Relaxed structures from a DFT study of Al(CH3)3 adsorbed on Al-terminated θ-CuAl2(001) precovered with 8.2 Cl per nm²

They can include metastable forms and reference structures, such as a clean host or a free molecule. Learned potentials proposed many of the starting structures, and made any amorphous part.

A slab (Al65C3Cl12Cu24H9), relaxed in rev-vdW-DF2 with the first 48 atoms held:
113
Lattice="12.0884 0 0 0 12.0884 0 0 0 27.5" pbc="T T F"
Al 3.979 0.957 6
Al 10.023 0.957 6
Al 0.957 2.065 6
Al 7.001 2.065 6
Al 5.088 3.979 6
Al 11.132 3.979 6
Al 2.065 5.088 6
Al 8.11 5.088 6
Al 3.979 7.001 6
Al 10.023 7.001 6
Al 0.957 8.11 6
Al 7.001 8.11 6
Al 5.088 10.023 6
Al 11.132 10.023 6
Al 2.065 11.132 6
Al 8.11 11.132 6
Cu 0 0 7.218
Cu 6.044 0 7.218
Cu 3.022 3.022 7.218
Cu 9.066 3.022 7.218
Cu 0 6.044 7.218
Cu 6.044 6.044 7.218
Cu 3.022 9.066 7.218
Cu 9.066 9.066 7.218
Al 2.065 0.957 8.435
Al 8.11 0.957 8.435
Al 5.088 2.065 8.435
Al 11.132 2.065 8.435
Al 0.957 3.979 8.435
Al 7.001 3.979 8.435
Al 3.979 5.088 8.435
Al 10.023 5.088 8.435
Al 2.065 7.001 8.435
Al 8.11 7.001 8.435
Al 5.088 8.11 8.435
Al 11.132 8.11 8.435
Al 0.957 10.023 8.435
Al 7.001 10.023 8.435
Al 3.979 11.132 8.435
Al 10.023 11.132 8.435
Cu 0 0 9.653
Cu 6.044 0 9.653
Cu 3.022 3.022 9.653
Cu 9.066 3.022 9.653
Cu 0 6.044 9.653
Cu 6.044 6.044 9.653
Cu 3.022 9.066 9.653
Cu 9.066 9.066 9.653
Al 9.912 0.858 10.724
Al 11.22 3.9 10.724
Al 9.923 6.906 10.723
Al 11.229 9.929 10.722
Al 6.956 2.13 10.813
Al 2.105 5.118 10.821
Al 6.964 8.165 10.805
Al 2.119 11.219 10.8
Al 4.033 1.03 10.891
Al 1 2.03 10.862
Al 5.057 4.023 10.914
Al 8.037 5.032 10.922
Al 3.999 7.039 10.887
Al 1.019 8.062 10.89
Al 5.074 10.07 10.899
Al 8.027 11.064 10.927
Cu 9.014 3.014 12.083
Cu 6.112 6.14 12.143
Cu 9.01 9.03 12.103
Cu 2.962 9.2 12.116
Cu 0.034 12.054 12.079
Cu 6.119 0.105 12.169
Cu 2.944 3.105 12.192
Cu 0.112 6.005 12.167
Al 11.094 2.056 12.856
Al 10.07 5.092 12.887
Al 11.104 8.093 12.878
Al 10.044 11.111 12.874
Al 2.151 0.967 13.219
Al 2.295 7.06 13.24
Al 4.965 8.145 13.242
Al 4.068 11.204 13.23
Al 4.938 2.047 13.348
Al 4.107 5.092 13.29
Al 6.815 4.032 13.422
Al 6.782 10.084 13.44
Al 7.838 1.369 13.475
Al 7.77 7.445 13.517
Al 1.229 10.401 13.47
Al 1.349 4.422 13.655
Cl 11.824 2.775 14.815
Cl 9.178 5.887 14.813
Cl 11.994 8.88 14.824
Cl 9.192 11.919 14.816
Cl 5.401 4.995 15.209
Cl 3.603 7.867 15.153
Cl 5.183 10.821 15.208
Cl 7.732 2.688 15.343
Cl 1.494 11.714 15.325
Cl 4.14 1.892 15.436
Cl 7.683 8.692 15.427
Cl 1.715 5.084 15.705
H 6.925 0.117 16.927
C 6.76 0.52 17.939
H 3.389 11.594 17.904
Al 5.049 1.503 18.097
H 5.959 3.944 18.061
H 4.179 3.958 18.127
H 2.489 1.017 18.186
H 7.631 1.147 18.188
C 3.408 0.466 18.443
C 5.08 3.434 18.485
H 6.766 11.74 18.62
H 3.343 0.226 19.52
H 5.121 3.586 19.579

A slab (Al65C3Cl12Cu24H9), relaxed in rev-vdW-DF2 with the first 48 atoms held:
113
Lattice="12.0884 0 0 0 12.0884 0 0 0 27.5" pbc="T T F"
Al 3.979 0.957 6
Al 10.023 0.957 6
Al 0.957 2.065 6
Al 7.001 2.065 6
Al 5.088 3.979 6
Al 11.132 3.979 6
Al 2.065 5.088 6
Al 8.11 5.088 6
Al 3.979 7.001 6
Al 10.023 7.001 6
Al 0.957 8.11 6
Al 7.001 8.11 6
Al 5.088 10.023 6
Al 11.132 10.023 6
Al 2.065 11.132 6
Al 8.11 11.132 6
Cu 0 0 7.218
Cu 6.044 0 7.218
Cu 3.022 3.022 7.218
Cu 9.066 3.022 7.218
Cu 0 6.044 7.218
Cu 6.044 6.044 7.218
Cu 3.022 9.066 7.218
Cu 9.066 9.066 7.218
Al 2.065 0.957 8.435
Al 8.11 0.957 8.435
Al 5.088 2.065 8.435
Al 11.132 2.065 8.435
Al 0.957 3.979 8.435
Al 7.001 3.979 8.435
Al 3.979 5.088 8.435
Al 10.023 5.088 8.435
Al 2.065 7.001 8.435
Al 8.11 7.001 8.435
Al 5.088 8.11 8.435
Al 11.132 8.11 8.435
Al 0.957 10.023 8.435
Al 7.001 10.023 8.435
Al 3.979 11.132 8.435
Al 10.023 11.132 8.435
Cu 0 0 9.653
Cu 6.044 0 9.653
Cu 3.022 3.022 9.653
Cu 9.066 3.022 9.653
Cu 0 6.044 9.653
Cu 6.044 6.044 9.653
Cu 3.022 9.066 9.653
Cu 9.066 9.066 9.653
Al 5.148 9.95 10.667
Al 2.172 11.228 10.735
Al 10.02 0.912 10.799
Al 0.955 2.114 10.84
Al 6.923 2.118 10.788
Al 8.107 5.09 10.844
Al 8.092 11.078 10.821
Al 4.03 1.01 10.946
Al 5.056 4.017 10.862
Al 11.133 3.982 10.854
Al 2.046 5.081 10.887
Al 3.988 6.965 10.875
Al 10.033 6.997 10.873
Al 0.953 8.06 10.892
Al 11.143 10 10.868
Al 7.043 8.082 10.959
Cu 9.051 2.98 12.042
Cu 3.041 8.99 12.029
Cu 0.03 0.094 12.136
Cu 6.039 6.052 12.142
Cu 6.019 12.059 12.084
Cu 3.06 3.019 12.179
Cu 0.004 6.022 12.18
Cu 9.086 9.01 12.282
Al 8.115 0.876 12.916
Al 1.021 10.052 12.871
Al 9.971 4.969 13.193
Al 4.417 10.579 13.171
Al 10.018 11.115 13.221
Al 1.933 1.121 13.322
Al 7.118 4.011 13.303
Al 5.171 2.055 13.355
Al 4.212 4.933 13.416
Al 8.079 6.894 13.352
Al 2.288 6.981 13.396
Al 7.106 10.192 13.425
Al 10.709 1.707 13.493
Al 1.365 4.307 13.604
Al 10.798 7.661 13.625
Al 5.218 7.995 13.598
Cl 2.992 11.505 14.734
Cl 0.256 9.221 14.802
Cl 10.963 3.572 14.88
H 5.533 0.368 15.063
Cl 1.68 2.304 15.242
Cl 10.65 0.201 15.316
C 5.384 1.429 15.319
Cl 6.898 7.42 15.254
Cl 3.642 7.966 15.293
Cl 7.776 4.034 15.406
Cl 1.307 5.725 15.375
Cl 4.488 4.58 15.546
H 6.274 2.015 15.596
Cl 10.198 7.068 15.662
Cl 7.488 10.724 15.741
H 4.484 1.655 15.902
Al 6.244 0.183 17.04
H 8.392 1.593 17.233
H 4.409 10.451 17.175
C 4.775 11.257 17.828
C 7.606 1.257 17.925
H 3.917 11.902 18.075
H 7.166 2.155 18.388
H 8.091 0.674 18.724
H 5.113 10.788 18.767

A slab (Al65C3Cl12Cu24H9), relaxed in rev-vdW-DF2 with the first 48 atoms held:
113
Lattice="12.0884 0 0 0 12.0884 0 0 0 27.5" pbc="T T F"
Al 3.979 0.957 6
Al 10.023 0.957 6
Al 0.957 2.065 6
Al 7.001 2.065 6
Al 5.088 3.979 6
Al 11.132 3.979 6
Al 2.065 5.088 6
Al 8.11 5.088 6
Al 3.979 7.001 6
Al 10.023 7.001 6
Al 0.957 8.11 6
Al 7.001 8.11 6
Al 5.088 10.023 6
Al 11.132 10.023 6
Al 2.065 11.132 6
Al 8.11 11.132 6
Cu 0 0 7.218
Cu 6.044 0 7.218
Cu 3.022 3.022 7.218
Cu 9.066 3.022 7.218
Cu 0 6.044 7.218
Cu 6.044 6.044 7.218
Cu 3.022 9.066 7.218
Cu 9.066 9.066 7.218
Al 2.065 0.957 8.435
Al 8.11 0.957 8.435
Al 5.088 2.065 8.435
Al 11.132 2.065 8.435
Al 0.957 3.979 8.435
Al 7.001 3.979 8.435
Al 3.979 5.088 8.435
Al 10.023 5.088 8.435
Al 2.065 7.001 8.435
Al 8.11 7.001 8.435
Al 5.088 8.11 8.435
Al 11.132 8.11 8.435
Al 0.957 10.023 8.435
Al 7.001 10.023 8.435
Al 3.979 11.132 8.435
Al 10.023 11.132 8.435
Cu 0 0 9.653
Cu 6.044 0 9.653
Cu 3.022 3.022 9.653
Cu 9.066 3.022 9.653
Cu 0 6.044 9.653
Cu 6.044 6.044 9.653
Cu 3.022 9.066 9.653
Cu 9.066 9.066 9.653
Al 2.076 5.09 10.732
Al 8.22 5.191 10.747
Al 3.936 6.981 10.731
Al 3.959 0.941 10.832
Al 9.995 0.934 10.825
Al 5.136 3.904 10.843
Al 11.207 3.962 10.808
Al 0.892 8.159 10.775
Al 6.976 8.191 10.813
Al 11.094 10.044 10.835
Al 0.961 2.041 10.889
Al 7.042 2.016 10.944
Al 5.037 10.057 10.895
Al 2.034 11.12 10.868
Al 8.081 11.151 10.893
Al 10.082 7.061 10.966
Cu 9.173 3.016 12.097
Cu 0.06 6.147 12.119
Cu 6.061 6.137 12.106
Cu 2.889 9.012 12.071
Cu 9.083 9.093 12.135
Cu 12.023 12.064 12.08
Cu 5.978 0.006 12.18
Cu 3.02 2.954 12.177
Al 7.08 4.052 12.914
Al 3.863 5.238 12.913
Al 4.96 8.168 13.037
Al 1.946 0.886 13.25
Al 1.252 4.312 13.252
Al 10.329 4.87 13.251
Al 7.893 7.28 13.314
Al 0.926 10.069 13.304
Al 3.841 11.024 13.259
Al 8.111 0.953 13.435
Al 11.142 8.143 13.381
Al 10.128 11.023 13.363
Al 1.933 7.203 13.542
Al 7.3 10.323 13.547
Al 4.638 1.62 13.595
Al 10.825 1.673 13.551
Cl 8.601 5.472 14.732
Cl 6.097 3.212 14.752
Cl 0.607 1.552 15.014
Cl 11.799 4.485 15.037
Cl 4.655 9.524 14.96
Cl 7.619 8.569 15.185
Cl 9.421 2.057 15.334
Cl 1.613 10.613 15.342
Cl 7.168 11.817 15.314
H 5.848 6.534 15.423
Cl 10.794 7.638 15.466
H 1.542 8.345 15.501
Cl 10.41 10.902 15.508
Cl 3.984 1.069 15.639
Al 3.318 5.72 15.579
C 1.928 7.325 15.674
H 2.197 3.362 16.147
C 5.118 6.265 16.195
H 1.107 6.794 16.171
H 2.707 7.598 16.416
C 2.532 4.271 16.66
H 5.535 5.408 16.749
H 5.054 7.117 16.894
H 1.689 4.643 17.263
H 3.333 3.958 17.35

A slab (Al65C3Cl12Cu24H9), relaxed in rev-vdW-DF2 with the first 48 atoms held:
113
Lattice="12.0884 0 0 0 12.0884 0 0 0 27.5" pbc="T T F"
Al 3.979 0.957 6
Al 10.023 0.957 6
Al 0.957 2.065 6
Al 7.001 2.065 6
Al 5.088 3.979 6
Al 11.132 3.979 6
Al 2.065 5.088 6
Al 8.11 5.088 6
Al 3.979 7.001 6
Al 10.023 7.001 6
Al 0.957 8.11 6
Al 7.001 8.11 6
Al 5.088 10.023 6
Al 11.132 10.023 6
Al 2.065 11.132 6
Al 8.11 11.132 6
Cu 0 0 7.218
Cu 6.044 0 7.218
Cu 3.022 3.022 7.218
Cu 9.066 3.022 7.218
Cu 0 6.044 7.218
Cu 6.044 6.044 7.218
Cu 3.022 9.066 7.218
Cu 9.066 9.066 7.218
Al 2.065 0.957 8.435
Al 8.11 0.957 8.435
Al 5.088 2.065 8.435
Al 11.132 2.065 8.435
Al 0.957 3.979 8.435
Al 7.001 3.979 8.435
Al 3.979 5.088 8.435
Al 10.023 5.088 8.435
Al 2.065 7.001 8.435
Al 8.11 7.001 8.435
Al 5.088 8.11 8.435
Al 11.132 8.11 8.435
Al 0.957 10.023 8.435
Al 7.001 10.023 8.435
Al 3.979 11.132 8.435
Al 10.023 11.132 8.435
Cu 0 0 9.653
Cu 6.044 0 9.653
Cu 3.022 3.022 9.653
Cu 9.066 3.022 9.653
Cu 0 6.044 9.653
Cu 6.044 6.044 9.653
Cu 3.022 9.066 9.653
Cu 9.066 9.066 9.653
Al 6.921 8.187 10.68
Al 11.182 9.947 10.68
Al 3.985 0.927 10.767
Al 0.96 2.055 10.838
Al 5.113 3.927 10.82
Al 11.145 3.975 10.777
Al 2.086 11.124 10.828
Al 10.01 0.937 10.903
Al 7.021 2.063 10.857
Al 2.045 5.047 10.854
Al 8.116 5.1 10.892
Al 3.932 6.978 10.855
Al 10.018 6.982 10.938
Al 0.96 8.089 10.895
Al 5.054 10.083 10.913
Al 8.105 11.122 10.972
Cu 6.002 6.004 12.042
Cu 0.026 12.019 12.032
Cu 3.019 2.911 12.14
Cu 9.02 9.018 12.126
Cu 3.002 9.096 12.092
Cu 9.12 3.092 12.158
Cu 0.001 6.035 12.193
Cu 6.07 12.08 12.284
Al 4.016 4.937 13.144
Al 10.35 10.779 13.126
Al 11.426 2.035 13.186
Al 2.176 6.981 13.203
Al 7.67 7.319 13.182
Al 4.987 8.063 13.238
Al 1.976 0.759 13.269
Al 8.017 1.176 13.293
Al 0.978 10.006 13.301
Al 1.229 4.136 13.428
Al 11.087 8.053 13.368
Al 6.995 9.965 13.41
Al 4.503 1.497 13.506
Al 4.044 10.876 13.524
Al 7.23 4.356 13.595
Al 10.583 4.563 13.553
Cl 9.574 0.094 14.766
Cl 5.242 4.678 15.031
Cl 8.158 6.06 14.988
Cl 0.698 1.441 15.113
Cl 7.447 2.485 15.116
Cl 3.584 7.54 15.101
Cl 1.835 4.679 15.46
Cl 10.953 7.656 15.481
Cl 7.517 9.8 15.542
Cl 1.176 10.229 15.47
C 4.411 10.761 15.547
H 5.32 11.381 15.592
Cl 10.54 4.051 15.663
Cl 4.158 1.822 15.829
H 3.434 11.186 15.835
H 4.576 9.777 15.991
H 7.068 0.306 17.244
Al 4.49 0.08 17.36
H 1.944 0.087 17.776
C 6.315 0.179 18.035
C 2.843 12.006 18.386
H 6.579 11.355 18.593
H 6.412 1.029 18.731
H 2.753 11.003 18.835
H 2.833 0.647 19.212

A slab (Al65C3Cl12Cu24H9), relaxed in rev-vdW-DF2 with the first 48 atoms held:
113
Lattice="12.0884 0 0 0 12.0884 0 0 0 27.5" pbc="T T F"
Al 3.979 0.957 6
Al 10.023 0.957 6
Al 0.957 2.065 6
Al 7.001 2.065 6
Al 5.088 3.979 6
Al 11.132 3.979 6
Al 2.065 5.088 6
Al 8.11 5.088 6
Al 3.979 7.001 6
Al 10.023 7.001 6
Al 0.957 8.11 6
Al 7.001 8.11 6
Al 5.088 10.023 6
Al 11.132 10.023 6
Al 2.065 11.132 6
Al 8.11 11.132 6
Cu 0 0 7.218
Cu 6.044 0 7.218
Cu 3.022 3.022 7.218
Cu 9.066 3.022 7.218
Cu 0 6.044 7.218
Cu 6.044 6.044 7.218
Cu 3.022 9.066 7.218
Cu 9.066 9.066 7.218
Al 2.065 0.957 8.435
Al 8.11 0.957 8.435
Al 5.088 2.065 8.435
Al 11.132 2.065 8.435
Al 0.957 3.979 8.435
Al 7.001 3.979 8.435
Al 3.979 5.088 8.435
Al 10.023 5.088 8.435
Al 2.065 7.001 8.435
Al 8.11 7.001 8.435
Al 5.088 8.11 8.435
Al 11.132 8.11 8.435
Al 0.957 10.023 8.435
Al 7.001 10.023 8.435
Al 3.979 11.132 8.435
Al 10.023 11.132 8.435
Cu 0 0 9.653
Cu 6.044 0 9.653
Cu 3.022 3.022 9.653
Cu 9.066 3.022 9.653
Cu 0 6.044 9.653
Cu 6.044 6.044 9.653
Cu 3.022 9.066 9.653
Cu 9.066 9.066 9.653
Al 11.2 3.909 10.728
Al 3.833 6.909 10.701
Al 10.063 0.952 10.786
Al 6.999 2.058 10.825
Al 5.159 3.911 10.801
Al 0.89 8.116 10.811
Al 6.964 8.181 10.798
Al 8.115 11.174 10.769
Al 3.958 0.938 10.885
Al 1.014 2.047 10.889
Al 8.13 5.043 10.882
Al 10.031 7.051 10.887
Al 11.143 10.045 10.887
Al 5.031 10.078 10.879
Al 2.047 11.123 10.863
Al 1.988 4.992 10.967
Cu 9.11 2.961 12.001
Cu 12.075 0.029 12.114
Cu 2.914 9.033 12.079
Cu 9.051 9.236 12.093
Cu 6.073 12.044 12.103
Cu 6.181 6.012 12.215
Cu 12.042 6.062 12.155
Cu 3.039 3.028 12.439
Al 5.055 8.139 12.805
Al 4.006 5.233 12.899
Al 8.235 0.936 13.01
Al 8.244 7.163 13.028
Al 10.053 4.902 13.08
Al 0.719 3.954 13.257
Al 3.76 11.135 13.323
Al 10.127 11.168 13.327
Al 1.847 0.993 13.378
Al 4.988 1.762 13.358
Al 10.958 1.997 13.357
Al 0.908 10.133 13.37
Al 1.562 7.407 13.457
Al 10.961 8.132 13.48
Al 7.366 10.44 13.556
Al 6.999 5.082 14.377
Cl 6.567 2.848 14.732
Cl 5.82 8.963 14.737
Cl 3.242 6.354 14.756
Al 2.492 3.003 15.073
H 0.352 5.145 15.084
Cl 9.172 7.833 15.083
Cl 4.769 0.287 15.173
Cl 9.213 4.671 15.213
Cl 2.435 10.116 15.2
Cl 11.198 10.554 15.238
H 0.792 0.434 15.311
Cl 0.327 7.51 15.434
C 1.59 1.162 15.54
Cl 10.386 1.656 15.463
C 0.853 4.238 15.461
Cl 7.906 11.199 15.558
H 0.062 3.602 15.886
H 2.38 0.617 16.068
Cl 6.268 5.904 16.217
H 1.051 1.796 16.268
H 1.445 4.674 16.287
C 3.703 3.28 16.593
H 4.178 4.269 16.609
H 4.486 2.524 16.716
H 3.04 3.214 17.476

A slab (Al64Cl12Cu24), relaxed in rev-vdW-DF2 with the first 48 atoms held:
100
Lattice="12.0884 0 0 0 12.0884 0 0 0 27.5" pbc="T T F"
Al 3.979 0.957 6
Al 10.023 0.957 6
Al 0.957 2.065 6
Al 7.001 2.065 6
Al 5.088 3.979 6
Al 11.132 3.979 6
Al 2.065 5.088 6
Al 8.11 5.088 6
Al 3.979 7.001 6
Al 10.023 7.001 6
Al 0.957 8.11 6
Al 7.001 8.11 6
Al 5.088 10.023 6
Al 11.132 10.023 6
Al 2.065 11.132 6
Al 8.11 11.132 6
Cu 0 0 7.218
Cu 6.044 0 7.218
Cu 3.022 3.022 7.218
Cu 9.066 3.022 7.218
Cu 0 6.044 7.218
Cu 6.044 6.044 7.218
Cu 3.022 9.066 7.218
Cu 9.066 9.066 7.218
Al 2.065 0.957 8.435
Al 8.11 0.957 8.435
Al 5.088 2.065 8.435
Al 11.132 2.065 8.435
Al 0.957 3.979 8.435
Al 7.001 3.979 8.435
Al 3.979 5.088 8.435
Al 10.023 5.088 8.435
Al 2.065 7.001 8.435
Al 8.11 7.001 8.435
Al 5.088 8.11 8.435
Al 11.132 8.11 8.435
Al 0.957 10.023 8.435
Al 7.001 10.023 8.435
Al 3.979 11.132 8.435
Al 10.023 11.132 8.435
Cu 0 0 9.653
Cu 6.044 0 9.653
Cu 3.022 3.022 9.653
Cu 9.066 3.022 9.653
Cu 0 6.044 9.653
Cu 6.044 6.044 9.653
Cu 3.022 9.066 9.653
Cu 9.066 9.066 9.653
Al 6.982 8.124 10.706
Al 11.162 9.961 10.692
Al 3.988 0.942 10.803
Al 0.961 2.064 10.845
Al 7.018 2.094 10.841
Al 5.096 3.955 10.842
Al 11.146 3.983 10.771
Al 5.116 10.012 10.816
Al 2.069 11.13 10.834
Al 9.993 0.935 10.897
Al 2.039 5.056 10.861
Al 8.109 5.095 10.915
Al 3.935 6.972 10.853
Al 0.938 8.093 10.869
Al 10.007 6.998 10.951
Al 8.085 11.122 10.974
Cu 2.972 9.053 12.048
Cu 0.014 12.05 12.043
Cu 6.005 6.04 12.064
Cu 6.047 0.062 12.207
Cu 3.02 2.938 12.157
Cu 9.122 3.098 12.163
Cu 12.082 6.075 12.196
Cu 8.986 9.045 12.168
Al 10.353 10.798 13.139
Al 3.838 11.073 13.086
Al 11.377 2.083 13.152
Al 3.996 4.986 13.161
Al 1.907 0.879 13.343
Al 7.989 1.189 13.303
Al 2.169 7.01 13.258
Al 7.534 7.474 13.296
Al 4.905 8.114 13.287
Al 0.973 10.015 13.311
Al 1.207 4.159 13.425
Al 11.089 8.092 13.401
Al 6.831 10.101 13.444
Al 10.559 4.625 13.525
Al 4.526 1.526 13.588
Al 7.199 4.451 13.666
Cl 9.473 0.005 14.788
Cl 5.175 4.579 15.047
Cl 0.611 1.518 15.142
Cl 7.514 2.558 15.103
Cl 8.043 6.187 15.078
Cl 3.68 7.665 15.175
Cl 1.827 4.767 15.438
Cl 1.656 10.421 15.355
Cl 10.925 7.856 15.537
Cl 10.527 4.245 15.649
Cl 6.727 10.378 15.591
Cl 4.334 1.369 15.723
